Relaxed structures: C2/c Ta6S(001) on Fm-3m Cu(110)

1 cell of Ta6S(001) on 4 of Cu(110), with [010] along [1-10]; the film is strained by +0.8% and −4.0% in the plane and +1.8% along its normal. The learned potential PET-MAD placed the film on the substrate, for up to three pairs of terminations. DFT then relaxed up to 6 Å on each side of the interface, with the rest of the substrate held and the rest of the film rigid, and the same atoms of each slab alone.

The interface (40 Cu, 4 S and 24 Ta atoms), relaxed in r2SCAN+rVV10:
68
Lattice="-5.0479 0 0 -2.5239 -7.1388 0 0 0 38.4" pbc="T T F"
Cu -6.306 -5.356 6.723
Cu -3.782 -5.356 6.723
Cu -3.782 -1.787 6.723
Cu -1.258 -1.787 6.723
Cu -5.044 -3.571 7.859
Cu -2.52 -3.571 7.859
Cu -5.044 -0.002 7.859
Cu -2.52 -0.002 7.859
Cu -6.305 -5.354 9.156
Cu -3.781 -5.354 9.156
Cu -3.781 -1.784 9.156
Cu -1.257 -1.784 9.156
Cu -5.046 -3.57 10.391
Cu -2.523 -3.57 10.391
Cu -5.046 0 10.391
Cu -2.523 0 10.391
Cu -6.31 -5.354 11.629
Cu -3.786 -5.354 11.629
Cu -3.786 -1.785 11.629
Cu -1.262 -1.785 11.629
Cu -5.041 -3.579 12.91
Cu -2.526 -3.583 12.916
Cu -5.051 -0.028 12.904
Cu -2.521 -0.026 12.9
Cu -6.309 -5.38 14.087
Cu -3.781 -5.384 14.214
Cu -3.781 -1.828 14.189
Cu -1.255 -1.834 14.191
Cu -5.005 -3.596 15.448
Cu -2.511 -0.08 15.392
Cu -0.027 -0.073 15.416
Cu -2.505 -3.592 15.46
Cu -6.249 -5.397 16.459
Cu -1.222 -1.993 16.798
Cu -3.764 -1.85 16.765
Cu -3.72 -5.226 16.866
Cu -7.355 -7.098 17.828
Cu -2.273 -0.036 17.8
Cu -3.24 -3.439 18.483
Ta -5.966 -5.019 18.929
Cu -0.934 -1.724 19.201
Ta -3.454 -6.012 19.963
Ta -3.468 -0.85 19.958
Ta -4.683 -3.438 20.846
Ta -2.155 -3.402 20.894
Ta -5.998 -5.93 21.827
Ta -0.84 -0.855 21.871
Ta -3.477 -1.854 22.817
Ta -3.388 -5.008 22.913
Ta -5.949 -3.331 23.616
S -4.756 -7.025 23.652
Ta -7.366 -7.12 24.73
S -3.575 -3.401 24.73
Ta -4.864 -5.432 25.474
Ta -2.291 -1.465 25.537
Ta -2.248 -4.487 26.538
Ta -4.909 -2.429 26.595
Ta -6.085 -7.042 27.468
Ta -3.562 -6.986 27.478
Ta -4.895 -4.46 28.422
Ta -2.323 -2.445 28.474
Ta -2.242 -5.452 29.446
Ta -4.833 -1.405 29.49
Ta -4.764 -7.104 30.106
S -3.675 -3.794 30.521
Ta -1.152 -3.204 30.932
S -6.962 -6.784 31.481
Ta -3.47 -1.803 31.756

The strained slab of C2/c Ta6S(001) alone (4 S and 24 Ta atoms), relaxed in r2SCAN+rVV10:
28
Lattice="-5.0479 0 0 -2.5239 -7.1388 0 0 0 25.92" pbc="T T F"
Ta -6.02 -5.464 6.627
Ta -3.459 -0.883 7.545
Ta -3.484 -6.173 7.6
Ta -4.734 -3.593 8.247
Ta -2.203 -3.583 8.306
Ta -0.858 -1.024 9.341
Ta -6.016 -6.067 9.432
Ta -3.501 -2.042 10.28
Ta -3.435 -5.161 10.41
Ta -5.99 -3.488 11.079
S -2.234 -0.101 11.18
S -3.654 -3.565 12.232
Ta -4.906 -0.174 12.234
Ta -4.927 -5.625 12.979
Ta -2.354 -1.658 13.041
Ta -2.312 -4.679 14.043
Ta -4.972 -2.621 14.099
Ta -3.625 -0.096 14.973
Ta -1.101 -0.039 14.983
Ta -4.958 -4.652 15.927
Ta -2.387 -2.637 15.978
Ta -2.306 -5.645 16.951
Ta -4.897 -1.597 16.995
Ta -2.304 -0.157 17.611
S -3.738 -3.986 18.026
Ta -1.216 -3.396 18.437
S -7.025 -6.977 18.986
Ta -3.533 -1.996 19.261

The interface (40 Cu, 4 S and 24 Ta atoms), relaxed in r2SCAN+rVV10:
68
Lattice="-5.0479 0 0 -2.5239 -7.1388 0 0 0 38.4" pbc="T T F"
Cu -6.306 -5.356 6.556
Cu -3.782 -5.356 6.556
Cu -3.782 -1.787 6.556
Cu -1.258 -1.787 6.556
Cu -5.044 -3.571 7.691
Cu -2.52 -3.571 7.691
Cu -5.044 -0.002 7.691
Cu -2.52 -0.002 7.691
Cu -6.305 -5.354 8.989
Cu -3.781 -5.354 8.989
Cu -3.781 -1.784 8.989
Cu -1.257 -1.784 8.989
Cu -5.046 -3.57 10.224
Cu -2.523 -3.57 10.224
Cu -5.046 0 10.224
Cu -2.523 0 10.224
Cu -6.31 -5.354 11.462
Cu -3.786 -5.354 11.462
Cu -3.786 -1.785 11.462
Cu -1.262 -1.785 11.462
Cu -2.524 -7.132 12.733
Cu -5.049 -3.574 12.724
Cu -2.526 -3.574 12.737
Cu -5.051 -7.134 12.751
Cu -6.311 -5.353 14.022
Cu -3.792 -5.361 13.983
Cu -3.785 -1.777 13.98
Cu -1.265 -1.779 13.981
Cu -7.554 -7.114 15.236
Cu -5.054 -3.589 15.213
Cu -5.056 -7.109 15.306
Cu -2.529 -3.593 15.251
Cu -1.267 -1.783 16.442
Cu -3.787 -5.369 16.515
Cu -3.762 -1.776 16.462
Cu -6.315 -5.366 16.702
Cu -4.964 -3.495 17.654
Cu -0.08 -0.137 17.663
Cu -2.423 -3.407 17.763
Cu -2.557 -0.109 17.952
Ta -3.58 -5.266 19.139
S -4.548 -0.186 19.799
Ta -5.965 -3.823 20.014
S -3.439 -3.527 20.751
Ta -2.252 -0.054 20.892
Ta -2.213 -5.662 21.643
Ta -4.803 -1.702 21.668
Ta -4.766 -4.69 22.634
Ta -2.161 -2.657 22.664
Ta -3.483 -0.137 23.615
Ta -0.956 -0.072 23.625
Ta -2.124 -4.683 24.546
Ta -4.79 -2.648 24.57
Ta -4.765 -5.657 25.567
Ta -2.194 -1.691 25.624
S -3.49 -3.72 26.379
Ta -4.74 -0.007 26.372
S -2.372 -0.066 27.413
Ta -6.159 -3.796 27.517
Ta -3.636 -2.135 28.219
Ta -3.596 -5.266 28.285
Ta -1.064 -1.195 29.172
Ta -6.202 -6.231 29.278
Ta -4.881 -3.708 30.3
Ta -2.356 -3.669 30.329
Ta -3.607 -6.381 31.001
Ta -3.614 -1.142 30.989
Ta -1.078 -1.797 31.956

The strained slab of C2/c Ta6S(001) alone (4 S and 24 Ta atoms), relaxed in r2SCAN+rVV10:
28
Lattice="-5.0479 0 0 -2.5239 -7.1388 0 0 0 25.92" pbc="T T F"
Ta -3.516 -5.324 6.608
S -0.156 -0.4 6.858
Ta -5.892 -3.961 7.453
S -3.373 -3.348 7.893
Ta -2.246 -0.047 8.337
Ta -2.209 -5.745 8.945
Ta -4.841 -1.688 8.949
Ta -4.733 -4.675 9.923
Ta -2.192 -2.686 9.999
Ta -3.498 -0.151 10.944
Ta -0.973 -0.083 10.942
Ta -2.115 -4.691 11.853
Ta -4.798 -2.658 11.876
Ta -4.768 -5.667 12.876
Ta -2.197 -1.701 12.933
S -3.493 -3.73 13.688
Ta -4.743 -0.017 13.681
S -2.375 -0.076 14.722
Ta -6.162 -3.806 14.827
Ta -3.639 -2.144 15.528
Ta -3.599 -5.276 15.594
Ta -1.067 -1.205 16.481
Ta -6.205 -6.241 16.587
Ta -4.885 -3.718 17.61
Ta -2.359 -3.679 17.638
Ta -3.611 -6.39 18.31
Ta -3.618 -1.151 18.298
Ta -1.082 -1.807 19.265
